Relaxed crystal structures

CoF3 (C2/c), relaxed in r2SCAN:
{"group": "C2/c", "cell": {"a": 8.731, "b": 4.954, "c": 5.321, "beta": 123.3}, "sites": [["Co", "4c", 0.25, 0.25, 0], ["F", "4e", 0, 0.6356, 0.25], ["F", "8f", 0.1921, 0.0477, 0.253]]}
